Relaxed point defects in NaMg4Al5BeZn5Li4Te20 (I-4)

Each is one defect in a periodic cell, named by the atoms that it adds and removes. Nearby atoms may have rearranged, and its site needn't be the most stable one. Unless it was free, the lattice is the bulk crystal's, which may come from another functional.

Zn in place of one Te atom (Al10Be2Li8Mg8Na2Te39Zn11, charge +4), loosely relaxed in r2SCAN:
80
Lattice="0 0 12.1337 14.1511 0 0 0 14.1511 0" pbc="T T T"
Al 12.837 4.302 0.033
Mg 2.875 5.575 0.059
Al 7.055 7.09 0.081
Al 1.373 9.859 0.05
Mg 11.322 8.674 0.203
Te 10.821 3.474 1.492
Te 3.403 10.585 1.546
Te 7.796 12.008 1.519
Te 11.821 13.311 1.491
Te 2.383 0.735 1.578
Te 6.373 2.057 1.569
Te 9.039 7.858 1.622
Te 0.629 5.013 1.68
Te 5.071 6.361 1.652
Te 13.62 9.081 1.732
Li 9.983 5.619 2.748
Zn 11.367 1.285 2.848
Be 0.337 7.122 2.786
Zn 5.363 4.102 2.876
Zn 2.851 12.751 2.964
Zn 6.997 14.022 3.016
Li 1.446 2.736 3.074
Li 4.221 8.567 3.133
Zn 8.44 9.974 3.141
Li 12.773 11.337 3.096
Te 9.25 0.475 4.44
Te 7.992 4.429 4.436
Te 13.349 1.869 4.521
Te 12.027 6.458 4.518
Te 1.981 7.646 4.476
Te 6.342 9.503 4.542
Te 0.777 12.174 4.526
Te 10.646 10.427 4.588
Te 4.946 13.41 4.56
Te 3.533 3.656 4.66
Na 6.692 6.859 5.639
Mg 13.317 4.304 5.697
Zn 9.748 5.829 5.693
Al 7.995 2.231 5.766
Mg 1.497 9.956 6.025
Al 2.849 5.765 6.119
Al 5.685 11.391 6.138
Al 0.036 14.092 6.133
Mg 4.197 1.416 6.193
Al 11.454 8.516 6.151
Mg 9.924 12.53 6.244
Te 9.358 7.584 7.531
Te 3.65 10.647 7.629
Te 1.978 0.74 7.7
Te 0.854 5.012 7.71
Te 4.749 6.382 7.706
Te 13.438 9.214 7.677
Te 12.174 13.351 7.656
Te 6.516 1.951 7.803
Te 7.626 12.128 7.757
Li 5.675 4.286 9.08
Zn 0.075 7.148 9.118
Zn 4.197 8.514 9.076
Li 8.341 9.913 9.125
Zn 1.475 2.835 9.222
Li 2.808 12.718 9.192
Be 7.073 14.045 9.172
Li 11.395 1.152 9.311
Zn 12.733 11.316 9.273
Zn 9.896 6.158 9.657
Te 13.371 2.495 10.445
Te 9.047 0.553 10.491
Te 5.084 13.554 10.512
Te 3.626 3.39 10.647
Te 6.293 9.016 10.626
Te 10.526 10.683 10.598
Te 0.715 11.772 10.624
Te 7.821 5.064 10.67
Te 12.178 6.474 10.744
Te 2.123 7.812 10.652
Na 0.015 0.113 12.051
Al 4.307 1.318 12.132
Mg 8.601 2.775 12.113
Mg 5.555 11.289 12.086
Al 9.824 12.753 12.101

Zn in place of one Te atom (Al10Be2Li8Mg8Na2Te39Zn11, charge -2), relaxed in r2SCAN:
80
Lattice="0 0 12.1337 14.1511 0 0 0 14.1511 0" pbc="T T T"
Al 12.837 4.377 0.064
Mg 2.853 5.608 0.053
Al 7.02 7.06 0.054
Mg 11.297 8.612 0.127
Te 2.352 0.753 1.545
Te 6.327 2.1 1.514
Te 10.754 3.566 1.502
Te 3.386 10.616 1.5
Te 7.792 12.021 1.492
Te 11.728 13.396 1.512
Te 5.025 6.361 1.632
Te 9.036 7.829 1.609
Te 0.636 5.11 1.685
Te 13.615 9.134 1.651
Zn 11.222 1.368 2.961
Li 1.414 2.841 3.024
Be 0.058 7.139 3.012
Li 12.697 11.347 3.047
Zn 2.833 12.778 2.964
Zn 7.072 14.131 2.988
Zn 5.652 4.216 3.112
Li 9.895 5.616 3.141
Li 4.248 8.55 3.086
Zn 8.483 9.948 3.111
Te 12.253 6.533 4.328
Te 13.384 1.953 4.418
Te 2.028 7.694 4.439
Te 9.122 0.66 4.492
Te 7.776 4.555 4.486
Te 6.359 9.452 4.535
Te 0.74 12.181 4.524
Te 4.954 13.414 4.506
Te 3.484 3.688 4.584
Te 10.627 10.434 4.621
Mg 12.672 4.257 6.019
Na 7.272 7.022 6.02
Mg 1.473 9.932 6.026
Al 14.067 0.031 6.052
Mg 4.161 1.464 6.133
Al 2.826 5.766 6.081
Al 11.382 8.314 6.066
Al 5.727 11.401 6.086
Mg 9.889 12.666 6.13
Al 8.507 2.691 6.236
Zn 10.461 3.827 7.139
Te 1.892 0.797 7.624
Te 0.783 5.061 7.602
Te 4.808 6.373 7.601
Te 13.401 9.217 7.606
Te 3.677 10.652 7.582
Te 6.378 1.893 7.701
Te 9.672 7.362 7.692
Te 7.645 12.103 7.748
Te 12.081 13.533 7.661
Li 8.564 9.615 8.916
Li 11.033 2.131 9.039
Zn 4.263 8.471 9.026
Li 5.733 4.217 9.08
Zn 14.138 7.124 9.129
Zn 12.699 11.365 9.117
Li 2.803 12.78 9.074
Be 7.019 14.132 9.09
Zn 1.359 2.942 9.157
Zn 10.318 4.874 9.283
Te 9.028 0.605 10.431
Te 13.359 2.474 10.531
Te 0.712 11.806 10.52
Te 5.042 13.557 10.489
Te 3.558 3.415 10.605
Te 7.817 5.159 10.627
Te 2.133 7.842 10.581
Te 6.34 9.06 10.575
Te 10.549 10.727 10.57
Te 12.118 6.431 10.717
Mg 8.549 2.896 12.025
Mg 5.575 11.298 12.043
Al 9.802 12.806 12.038
Na 14.094 0.068 12.07
Al 4.304 1.36 12.104
Al 1.349 9.884 12.11

Zn in place of one Te atom (Al10Be2Li8Mg8Na2Te39Zn11, charge +1, atomic moments summing to 0.4 μB), loosely relaxed in r2SCAN:
80
Lattice="0 0 12.1337 14.1511 0 0 0 14.1511 0" pbc="T T T"
Mg 2.861 5.573 0.045
Al 7.077 7.085 0.027
Al 1.371 9.87 0.019
Al 12.811 4.3 0.069
Mg 11.341 8.695 0.199
Te 6.329 2.069 1.527
Te 10.762 3.55 1.538
Te 3.421 10.6 1.506
Te 7.817 12.051 1.533
Te 11.78 13.405 1.522
Te 2.336 0.746 1.555
Te 5.099 6.311 1.566
Te 9.061 7.834 1.59
Te 0.621 5.056 1.652
Te 13.643 9.109 1.71
Zn 2.857 12.767 2.941
Zn 11.262 1.348 2.978
Be 0.074 7.074 3
Li 4.262 8.506 3.04
Zn 7.069 14.136 3.046
Li 1.378 2.805 3.075
Zn 5.641 4.171 3.06
Li 9.926 5.662 3.059
Zn 8.474 9.954 3.102
Li 12.733 11.351 3.056
Te 12.237 6.476 4.342
Te 7.825 4.58 4.42
Te 2.027 7.657 4.414
Te 9.169 0.68 4.55
Te 6.338 9.493 4.494
Te 0.764 12.192 4.509
Te 4.956 13.427 4.521
Te 13.314 1.988 4.567
Te 3.509 3.68 4.566
Te 10.635 10.424 4.596
Na 6.915 6.973 5.862
Al 11.477 8.356 5.998
Mg 1.488 9.924 5.983
Mg 4.195 1.474 6.129
Al 8.364 2.695 6.123
Mg 12.737 4.297 6.062
Al 2.804 5.745 6.052
Al 5.702 11.404 6.089
Al 14.136 14.149 6.083
Mg 9.883 12.619 6.151
Zn 10.151 4.331 6.975
Te 9.485 7.369 7.406
Te 1.951 0.771 7.649
Te 0.785 5.016 7.63
Te 13.407 9.178 7.613
Te 3.661 10.641 7.58
Te 12.146 13.365 7.629
Te 6.44 1.923 7.741
Te 4.71 6.338 7.672
Te 7.632 12.111 7.743
Li 8.494 9.72 8.924
Zn 4.228 8.494 9.031
Li 11.268 1.372 9.058
Li 5.681 4.217 9.054
Zn 0.091 7.127 9.088
Li 2.812 12.742 9.114
Be 7.037 14.104 9.115
Zn 1.413 2.886 9.168
Zn 12.724 11.28 9.205
Zn 9.992 6.113 9.565
Te 13.307 2.506 10.424
Te 9.038 0.583 10.453
Te 5.062 13.544 10.492
Te 3.579 3.382 10.618
Te 7.873 5.068 10.602
Te 2.147 7.829 10.616
Te 6.356 9.034 10.552
Te 10.531 10.709 10.584
Te 0.716 11.777 10.56
Te 12.207 6.482 10.757
Na 14.114 0.109 12.011
Al 4.288 1.321 12.118
Mg 8.583 2.794 12.121
Mg 5.61 11.291 12.061
Al 9.83 12.795 12.085

Zn in place of one Te atom (Al10Be2Li8Mg8Na2Te39Zn11, charge +3, atomic moments summing to 0.4 μB), loosely relaxed in r2SCAN:
80
Lattice="0 0 12.1337 14.1511 0 0 0 14.1511 0" pbc="T T T"
Al 4.32 1.321 0.016
Al 12.838 4.283 0.048
Mg 2.862 5.557 0.117
Al 7.056 7.086 0.083
Al 1.378 9.851 0.069
Mg 11.329 8.675 0.199
Te 10.807 3.458 1.483
Te 7.797 11.983 1.51
Te 11.812 13.303 1.494
Te 2.382 0.72 1.579
Te 6.366 2.055 1.581
Te 9.051 7.852 1.62
Te 3.411 10.573 1.562
Te 0.595 5.028 1.72
Te 5.087 6.334 1.655
Te 13.615 9.092 1.735
Li 9.994 5.606 2.749
Zn 11.322 1.269 2.87
Be 0.149 7.104 2.924
Zn 5.548 4.144 3.015
Zn 2.88 12.753 2.98
Zn 7.08 14.03 3.038
Li 1.481 2.738 3.08
Li 4.233 8.534 3.125
Zn 8.458 9.966 3.142
Li 12.786 11.343 3.096
Te 7.989 4.444 4.393
Te 9.261 0.507 4.47
Te 13.37 1.855 4.499
Te 12.13 6.521 4.475
Te 1.977 7.634 4.482
Te 6.356 9.481 4.548
Te 0.795 12.168 4.538
Te 10.664 10.447 4.594
Te 4.973 13.413 4.562
Te 3.554 3.666 4.67
Zn 9.615 6.107 5.438
Al 7.503 2.125 5.487
Mg 13.38 4.317 5.608
Na 6.622 6.806 5.623
Mg 1.529 9.943 6.029
Al 2.835 5.749 6.132
Al 11.508 8.541 6.149
Al 5.695 11.39 6.131
Al 0.048 14.096 6.138
Mg 4.275 1.444 6.228
Mg 9.915 12.573 6.234
Te 9.394 7.637 7.51
Te 3.669 10.641 7.643
Te 2.002 0.741 7.685
Te 0.829 4.999 7.708
Te 4.723 6.364 7.74
Te 13.477 9.216 7.699
Te 12.185 13.351 7.66
Te 7.625 12.133 7.761
Te 6.519 1.955 7.874
Li 5.668 4.258 9.099
Zn 0.085 7.133 9.15
Zn 4.2 8.506 9.099
Li 8.361 9.893 9.085
Zn 1.478 2.82 9.218
Li 2.824 12.73 9.186
Be 7.054 14.065 9.173
Li 11.368 1.19 9.273
Zn 12.751 11.319 9.281
Zn 9.902 6.159 9.604
Te 9.048 0.533 10.499
Te 13.375 2.481 10.453
Te 5.077 13.546 10.534
Te 6.311 9.017 10.622
Te 10.538 10.676 10.585
Te 0.739 11.766 10.629
Te 3.601 3.394 10.674
Te 7.836 5.071 10.655
Te 12.17 6.456 10.746
Te 2.133 7.793 10.681
Na 0.004 0.094 12.064
Mg 8.575 2.759 12.109
Mg 5.556 11.279 12.09
Al 9.822 12.734 12.103

Zn in place of one Te atom (Al10Be2Li8Mg8Na2Te39Zn11, charge -1, atomic moments summing to 0.4 μB), relaxed in r2SCAN:
80
Lattice="0 0 12.1337 14.1511 0 0 0 14.1511 0" pbc="T T T"
Al 12.781 4.365 0.016
Al 1.364 9.845 0.026
Mg 2.863 5.574 0.099
Mg 11.302 8.629 0.137
Te 6.342 2.098 1.518
Te 10.733 3.589 1.503
Te 3.396 10.594 1.538
Te 7.801 12.009 1.479
Te 11.778 13.478 1.493
Te 2.334 0.774 1.572
Te 5.125 6.279 1.595
Te 9.053 7.812 1.59
Te 0.581 5.068 1.661
Te 13.607 9.089 1.684
Zn 11.236 1.407 2.976
Be 0.016 7.073 3.042
Li 4.29 8.473 3.048
Li 12.74 11.39 2.961
Zn 2.824 12.779 2.952
Zn 7.04 14.098 2.961
Li 1.338 2.83 3.099
Li 9.888 5.635 3.143
Zn 8.477 9.93 3.091
Zn 5.728 4.186 3.165
Te 12.2 6.505 4.435
Te 2.019 7.661 4.403
Te 9.118 0.587 4.456
Te 6.371 9.429 4.526
Te 10.67 10.484 4.509
Te 0.728 12.214 4.505
Te 4.944 13.404 4.494
Te 13.278 2.048 4.579
Te 3.498 3.683 4.559
Te 7.865 4.501 4.588
Al 11.42 8.452 6.031
Mg 1.498 9.939 5.968
Al 14.073 0.041 6.06
Mg 4.151 1.456 6.113
Al 2.805 5.749 6.054
Na 7.242 7 6.05
Al 5.718 11.383 6.065
Mg 9.872 12.604 6.114
Al 8.491 2.503 6.218
Mg 12.536 4.323 6.243
Zn 10.2 3.734 7.406
Te 1.901 0.779 7.637
Te 0.777 5.048 7.615
Te 4.766 6.349 7.602
Te 13.464 9.209 7.598
Te 3.673 10.643 7.567
Te 12.109 13.386 7.628
Te 6.359 1.888 7.708
Te 9.574 7.824 7.675
Te 7.614 12.142 7.732
Zn 10.372 5.568 8.889
Li 11.176 1.478 8.962
Zn 4.254 8.466 9.006
Li 5.755 4.233 9.076
Zn 0.067 7.128 9.135
Li 8.486 9.876 9.069
Li 2.798 12.75 9.092
Be 6.979 14.131 9.102
Zn 1.378 2.921 9.158
Zn 12.753 11.288 9.169
Te 8.998 0.611 10.438
Te 13.284 2.503 10.422
Te 7.975 5.16 10.488
Te 5.024 13.546 10.519
Te 3.56 3.407 10.609
Te 2.172 7.823 10.618
Te 6.326 9.029 10.577
Te 10.579 10.77 10.622
Te 0.73 11.776 10.579
Te 12.143 6.478 10.676
Na 14.135 0.128 11.997
Mg 8.542 2.916 12.016
Al 4.288 1.362 12.128
Al 7.097 7.003 12.115
Mg 5.564 11.269 12.054
Al 9.825 12.846 12.073

Zn in place of one Na atom (Al10Be2Li8Mg8NaTe40Zn11, charge +1), relaxed in r2SCAN:
80
Lattice="0 0 12.1337 14.1511 0 0 0 14.1511 0" pbc="T T T"
Al 12.815 4.218 0.066
Mg 2.828 5.65 0.05
Mg 11.325 8.492 0.05
Al 1.34 9.924 0.066
Te 2.176 0.653 1.45
Te 6.234 2.071 1.53
Te 10.721 3.544 1.513
Te 3.431 10.6 1.516
Te 7.922 12.073 1.534
Te 11.977 13.491 1.452
Te 5.095 6.303 1.559
Te 9.057 7.837 1.559
Te 13.571 9.065 1.648
Te 0.582 5.076 1.651
Zn 11.325 1.409 2.959
Li 1.398 2.813 3.002
Be 0.002 7.072 3.036
Li 12.76 11.33 3
Zn 2.83 12.736 2.961
Zn 7.077 14.149 3.003
Zn 5.661 4.203 3.108
Li 9.91 5.678 3.061
Li 4.247 8.465 3.062
Zn 8.493 9.94 3.109
Te 12.171 6.526 4.424
Te 1.984 7.619 4.422
Te 9.202 0.697 4.48
Te 13.399 1.987 4.51
Te 7.817 4.66 4.482
Te 6.338 9.482 4.485
Te 0.755 12.158 4.511
Te 4.952 13.448 4.48
Te 3.493 3.657 4.555
Te 10.662 10.488 4.553
Mg 12.654 4.252 5.992
Mg 1.502 9.893 5.992
Mg 4.257 1.495 6.134
Al 8.457 2.733 6.058
Al 2.737 5.693 6.068
Na 7.079 7.069 6.063
Al 11.417 8.452 6.069
Al 5.697 11.412 6.057
Mg 9.896 12.648 6.132
Al 0.002 14.148 6.064
Te 1.993 0.75 7.616
Te 10.494 3.487 7.572
Te 0.701 4.948 7.644
Te 4.665 6.335 7.642
Te 9.489 7.814 7.644
Te 13.455 9.198 7.642
Te 3.66 10.66 7.572
Te 12.16 13.393 7.614
Te 6.53 1.979 7.703
Te 7.623 12.165 7.704
Zn 9.947 5.656 9.017
Zn 4.205 8.491 9.015
Li 11.34 1.39 9.124
Li 5.686 4.244 9.063
Zn 0.001 7.072 9.119
Li 8.47 9.904 9.066
Li 2.819 12.752 9.129
Be 7.078 14.148 9.09
Zn 1.416 2.825 9.162
Zn 12.74 11.319 9.163
Te 9.074 0.576 10.474
Te 5.084 13.565 10.478
Te 3.55 3.428 10.609
Te 7.846 5.093 10.57
Te 12.078 6.227 10.595
Te 2.075 7.915 10.594
Te 6.307 9.052 10.566
Te 10.605 10.717 10.611
Te 13.5 2.171 10.675
Te 0.657 11.972 10.674
Al 4.225 1.336 12.059
Mg 8.499 2.822 12.074
Al 7.076 7.073 12.131
Mg 5.657 11.32 12.078
Al 9.93 12.808 12.061
Zn 0.002 14.147 12.132

Be in place of one Te atom (Al10Be3Li8Mg8Na2Te39Zn10, charge +2), relaxed in r2SCAN:
80
Lattice="0 0 12.1337 14.1511 0 0 0 14.1511 0" pbc="T T T"
Mg 8.611 2.81 0.032
Mg 2.848 5.585 0.037
Al 12.83 4.287 0.076
Al 7.039 7.119 0.064
Al 1.34 9.835 0.065
Mg 11.326 8.696 0.213
Te 3.414 10.617 1.504
Te 11.864 13.316 1.472
Te 2.388 0.77 1.575
Te 6.351 2.125 1.583
Te 10.821 3.497 1.558
Te 5.045 6.38 1.616
Te 9.027 7.881 1.599
Te 7.799 12.063 1.575
Te 0.632 5.023 1.671
Te 13.603 9.058 1.766
Zn 11.378 1.248 2.922
Li 9.941 5.687 2.911
Zn 5.486 4.209 3.008
Be 0.032 6.994 3.011
Zn 2.884 12.786 2.962
Zn 7.078 0.012 3.095
Li 1.419 2.8 3.124
Li 4.187 8.563 3.115
Zn 8.426 9.965 3.147
Li 12.747 11.321 3.108
Te 7.905 4.578 4.39
Te 12.131 6.364 4.424
Te 9.286 0.662 4.498
Te 1.936 7.627 4.452
Te 0.799 12.184 4.516
Te 13.348 1.947 4.583
Te 6.316 9.489 4.555
Te 10.616 10.402 4.617
Te 4.981 13.452 4.569
Te 3.536 3.654 4.663
Na 6.716 6.914 5.85
Be 9.616 5.109 5.99
Al 11.457 8.345 6.002
Mg 1.467 9.922 6.018
Al 8.884 2.768 6.071
Mg 12.33 4.051 6.093
Al 2.656 5.707 6.092
Al 5.7 11.421 6.129
Al 0.08 14.137 6.11
Mg 4.413 1.512 6.242
Mg 9.937 12.62 6.173
Te 9.472 7.157 7.327
Te 0.566 4.92 7.575
Te 13.366 9.141 7.628
Te 3.643 10.662 7.606
Te 12.216 13.335 7.629
Te 2.056 0.787 7.662
Te 6.823 2.067 7.685
Te 4.559 6.305 7.717
Te 7.656 12.166 7.741
Li 5.726 4.22 9.026
Zn 4.167 8.503 9.043
Li 8.377 9.857 9.019
Be 7.139 0.04 9.099
Zn 0.047 7.054 9.067
Zn 1.439 2.898 9.151
Zn 12.725 11.258 9.219
Li 2.821 12.75 9.18
Li 11.423 1.072 9.367
Zn 9.933 6.069 9.634
Te 9.069 0.574 10.546
Te 13.361 2.494 10.454
Te 5.128 13.635 10.46
Te 3.615 3.419 10.601
Te 2.083 7.811 10.618
Te 6.293 9.042 10.57
Te 10.513 10.684 10.579
Te 0.705 11.733 10.59
Te 7.816 5.079 10.681
Te 12.168 6.471 10.776
Na 0.057 0.099 12.013
Mg 5.593 11.354 12.046
Al 4.317 1.37 12.12
Al 9.832 12.75 12.132

Be in place of one Te atom (Al10Be3Li8Mg8Na2Te39Zn10, charge +4), relaxed in r2SCAN:
80
Lattice="0 0 12.1337 14.1511 0 0 0 14.1511 0" pbc="T T T"
Li 11.382 1.392 0.001
Mg 2.925 5.616 0.063
Mg 11.359 8.552 0.056
Te 7.932 12.045 1.447
Te 2.454 0.751 1.524
Te 6.404 2.088 1.494
Te 10.709 3.582 1.463
Te 0.589 5.005 1.544
Te 9.115 7.845 1.532
Te 3.458 10.561 1.484
Te 11.873 13.415 1.521
Te 5.178 6.293 1.56
Te 13.643 9.011 1.598
Zn 2.963 12.758 2.834
Li 1.478 2.809 2.917
Zn 7.136 14.093 2.922
Zn 11.217 1.392 2.952
Be 0.039 7.008 2.955
Li 4.328 8.467 3.047
Li 12.882 11.24 2.958
Zn 5.737 4.195 3.068
Li 9.886 5.734 3.083
Zn 8.611 9.963 3.062
Te 12.212 6.464 4.348
Te 2.03 7.585 4.325
Te 13.402 2.014 4.376
Te 6.449 9.504 4.396
Te 5.051 13.371 4.45
Te 9.209 0.634 4.503
Te 3.51 3.656 4.503
Te 7.879 4.596 4.511
Te 10.773 10.492 4.53
Te 0.866 12.171 4.509
Mg 4.898 1.66 5.696
Al 13.646 13.973 5.651
Na 7.084 7.075 5.926
Mg 12.686 4.248 5.956
Al 2.852 5.736 6.004
Al 11.446 8.387 5.987
Mg 1.535 9.806 5.953
Al 5.814 11.353 6.035
Al 8.541 2.675 6.062
Mg 9.897 12.571 6.136
Te 0.74 5.025 7.539
Te 9.502 7.701 7.509
Te 13.45 9.196 7.549
Te 3.737 10.59 7.46
Te 10.598 3.385 7.617
Te 4.758 6.333 7.579
Te 7.699 12.095 7.731
Te 12.142 13.529 7.725
Te 6.646 1.993 7.757
Be 11.358 1.471 8.941
Li 5.702 4.283 9.003
Zn 9.983 5.672 9.024
Zn 4.27 8.459 8.976
Li 8.52 9.761 9.003
Be 7.181 14.108 9
Zn 0.05 7.151 9.092
Zn 12.822 11.191 9.207
Li 3.135 12.381 9.326
Zn 1.344 3.391 9.437
Te 9.346 0.636 10.35
Te 13.302 2.292 10.397
Te 7.85 5.136 10.49
Te 12.082 6.356 10.528
Te 2.17 7.791 10.549
Te 6.35 9.043 10.524
Te 10.624 10.695 10.535
Te 0.816 11.736 10.504
Te 5.276 13.588 10.478
Te 3.621 3.386 10.58
Mg 8.498 2.921 11.969
Al 9.957 12.719 12.037
Al 4.386 1.318 12.086
Al 12.761 4.356 12.085
Al 7.126 7.1 12.11
Al 1.415 9.801 12.119
Mg 5.679 11.261 12.06
Na 0.175 14.091 12.058

Be in place of one Te atom (Al10Be3Li8Mg8Na2Te39Zn10, charge -2), loosely relaxed in r2SCAN:
80
Lattice="0 0 12.1337 14.1511 0 0 0 14.1511 0" pbc="T T T"
Mg 2.861 5.58 0.02
Al 12.858 4.322 0.056
Al 7.023 7.054 0.072
Mg 11.31 8.626 0.162
Te 2.347 0.731 1.538
Te 6.327 2.087 1.506
Te 10.778 3.535 1.5
Te 3.409 10.609 1.489
Te 7.819 12.088 1.544
Te 11.741 13.377 1.544
Te 5.004 6.36 1.616
Te 9.034 7.864 1.612
Te 0.671 5.048 1.664
Te 13.641 9.096 1.68
Zn 11.239 1.352 3.005
Be 0.086 7.066 3.004
Zn 2.855 12.767 2.964
Zn 7.127 0.059 3.088
Li 1.391 2.792 3.078
Zn 5.616 4.197 3.07
Li 9.921 5.642 3.07
Li 4.234 8.54 3.086
Zn 8.487 9.974 3.123
Li 12.694 11.309 3.072
Te 12.291 6.426 4.298
Te 7.768 4.616 4.357
Te 2.028 7.661 4.45
Te 13.351 1.987 4.521
Te 6.339 9.486 4.517
Te 0.753 12.169 4.519
Te 4.967 13.435 4.526
Te 9.164 0.8 4.617
Te 3.491 3.662 4.594
Te 10.621 10.394 4.66
Na 7.134 7.01 5.94
Al 11.405 8.2 5.993
Mg 1.443 9.904 6.026
Al 14.09 0.009 6.066
Al 2.797 5.728 6.096
Al 5.726 11.416 6.1
Mg 9.901 12.689 6.134
Mg 4.222 1.481 6.18
Mg 12.387 4.196 6.207
Al 8.604 3.023 6.307
Be 10.191 4.381 7.313
Te 9.679 6.986 7.482
Te 1.927 0.771 7.634
Te 0.732 5.003 7.581
Te 4.772 6.341 7.637
Te 13.357 9.152 7.6
Te 3.664 10.636 7.575
Te 6.48 1.931 7.696
Te 12.109 13.496 7.671
Te 7.667 12.071 7.757
Li 11.064 2.371 8.634
Li 8.589 9.445 8.895
Zn 4.263 8.475 9.032
Li 5.77 4.204 9.106
Zn 0.007 7.065 9.106
Zn 12.688 11.319 9.116
Li 2.809 12.752 9.101
Be 7.08 14.144 9.085
Zn 1.349 2.91 9.161
Zn 10.427 4.853 9.425
Te 9.101 0.616 10.396
Te 13.301 2.441 10.468
Te 0.697 11.769 10.523
Te 5.079 13.553 10.471
Te 3.565 3.384 10.593
Te 2.13 7.828 10.574
Te 6.356 9.054 10.579
Te 10.533 10.701 10.573
Te 7.856 5.164 10.658
Te 12.152 6.439 10.765
Mg 8.563 2.868 12.029
Al 9.819 12.823 12.04
Na 14.086 0.056 12.052
Al 4.306 1.332 12.099
Al 1.357 9.861 12.121
Mg 5.623 11.318 12.062

Be in place of one Te atom (Al10Be3Li8Mg8Na2Te39Zn10, charge -4), relaxed in r2SCAN:
80
Lattice="0 0 12.1337 14.1511 0 0 0 14.1511 0" pbc="T T T"
Al 12.782 4.362 0.024
Al 7.057 7.023 0.007
Al 1.322 9.791 0.049
Mg 2.809 5.572 0.108
Al 9.652 13.519 0.093
Na 14.087 14.042 0.12
Te 2.452 0.701 1.509
Te 6.429 2.103 1.498
Te 10.777 3.468 1.477
Te 9.05 7.853 1.545
Te 3.44 10.55 1.459
Te 5.025 6.373 1.595
Te 7.786 11.932 1.615
Te 0.549 5.085 1.709
Te 13.531 9.011 1.679
Te 11.794 13.31 1.751
Zn 2.909 12.705 2.917
Zn 11.363 1.328 3.037
Li 1.366 2.773 2.976
Li 9.938 5.635 2.971
Zn 7.135 14.086 2.979
Zn 5.713 4.237 3.059
Be 14.051 7.018 3.144
Li 4.226 8.503 3.146
Li 12.742 11.232 3.115
Zn 8.381 9.873 3.162
Te 7.823 4.761 4.412
Te 9.125 0.786 4.484
Te 3.455 3.718 4.471
Te 1.929 7.657 4.472
Te 0.822 12.136 4.489
Te 4.971 13.356 4.482
Te 13.423 2.024 4.58
Te 12.11 6.356 4.584
Te 10.6 10.403 4.599
Te 6.331 9.31 4.687
Mg 4.06 1.443 5.972
Mg 9.919 12.742 6.019
Al 0.005 14.131 6.025
Al 2.683 5.686 6.085
Al 11.337 8.363 6.113
Mg 1.475 9.921 6.082
Al 5.74 11.377 6.1
Al 8.584 2.944 6.189
Na 7.228 6.929 6.309
Mg 12.041 3.84 6.515
Te 6.242 2.107 7.411
Te 0.634 4.93 7.589
Te 4.636 6.32 7.647
Te 13.417 9.153 7.645
Te 3.681 10.677 7.633
Te 12.217 13.301 7.56
Te 1.952 0.736 7.654
Te 7.666 12.269 7.661
Be 10.083 3.152 7.827
Te 9.556 7.827 7.86
Zn 9.844 5.195 8.542
Be 7.186 0.345 8.741
Li 11.905 1.632 8.702
Li 5.764 4.233 9.095
Zn 4.208 8.465 9.051
Li 8.581 10.043 9.141
Zn 1.434 2.931 9.17
Zn 14.079 6.998 9.152
Zn 12.685 11.246 9.238
Li 2.952 12.809 9.231
Te 9.336 1.404 9.425
Te 5.341 13.685 10.441
Te 3.616 3.433 10.631
Te 11.993 6.339 10.622
Te 2.08 7.774 10.605
Te 6.322 9.054 10.554
Te 0.764 11.727 10.571
Te 13.565 2.37 10.699
Te 7.854 5.08 10.667
Te 10.563 11.032 10.743
Mg 8.726 2.552 11.87
Mg 5.678 11.354 12.045
Al 4.418 1.371 12.094
Mg 11.25 8.673 12.084

Be in place of one Te atom (Al10Be3Li8Mg8Na2Te39Zn10, charge +1, atomic moments summing to 0.4 μB), loosely relaxed in r2SCAN:
80
Lattice="0 0 12.1337 14.1511 0 0 0 14.1511 0" pbc="T T T"
Al 4.301 1.372 0.012
Mg 8.606 2.806 0.041
Mg 2.885 5.588 0.043
Al 1.373 9.871 0.001
Al 12.841 4.299 0.091
Al 7.073 7.094 0.066
Mg 11.345 8.683 0.204
Te 3.419 10.611 1.5
Te 11.814 13.349 1.508
Te 2.363 0.772 1.592
Te 6.341 2.124 1.593
Te 10.815 3.522 1.566
Te 5.096 6.342 1.625
Te 9.06 7.856 1.606
Te 7.814 12.062 1.575
Te 0.66 5.076 1.656
Te 13.654 9.132 1.693
Zn 11.312 1.278 2.982
Li 9.995 5.683 3.042
Be 0.127 7.116 2.969
Zn 2.874 12.776 2.959
Zn 7.096 0.022 3.103
Li 1.394 2.831 3.108
Zn 5.615 4.225 3.133
Li 4.273 8.558 3.083
Zn 8.462 9.961 3.137
Li 12.742 11.334 3.094
Te 12.299 6.514 4.266
Te 7.976 4.493 4.421
Te 2.039 7.675 4.429
Te 0.782 12.192 4.525
Te 4.975 13.423 4.548
Te 9.229 0.671 4.582
Te 13.324 1.983 4.577
Te 3.521 3.679 4.633
Te 6.365 9.465 4.568
Te 10.63 10.414 4.623
Na 6.803 6.849 5.823
Mg 12.225 4.21 5.93
Al 11.501 8.319 5.95
Mg 1.475 9.926 6.018
Al 0.013 0.005 6.098
Al 2.664 5.724 6.086
Al 5.709 11.403 6.122
Mg 4.277 1.473 6.188
Mg 9.899 12.611 6.177
Al 8.716 2.696 6.311
Be 9.632 4.861 6.273
Te 9.526 7.118 7.305
Te 0.547 4.941 7.526
Te 13.373 9.151 7.624
Te 3.658 10.653 7.607
Te 12.168 13.359 7.641
Te 1.98 0.791 7.661
Te 6.564 1.947 7.732
Te 4.599 6.306 7.689
Te 7.637 12.127 7.771
Li 5.694 4.202 9.037
Zn 4.195 8.486 9.038
Li 8.423 9.762 8.967
Zn 1.393 2.94 9.128
Zn 0.059 7.05 9.052
Li 2.835 12.772 9.142
Be 7.058 14.142 9.139
Li 11.332 1.26 9.215
Zn 12.72 11.267 9.205
Zn 9.95 6.051 9.601
Te 9.045 0.577 10.518
Te 13.353 2.486 10.477
Te 0.724 11.771 10.537
Te 5.086 13.589 10.526
Te 3.582 3.406 10.605
Te 2.108 7.81 10.599
Te 6.322 9.024 10.575
Te 10.518 10.684 10.58
Te 7.83 5.064 10.655
Te 12.18 6.462 10.762
Na 0.019 0.078 12.044
Mg 5.617 11.317 12.074
Al 9.829 12.763 12.112
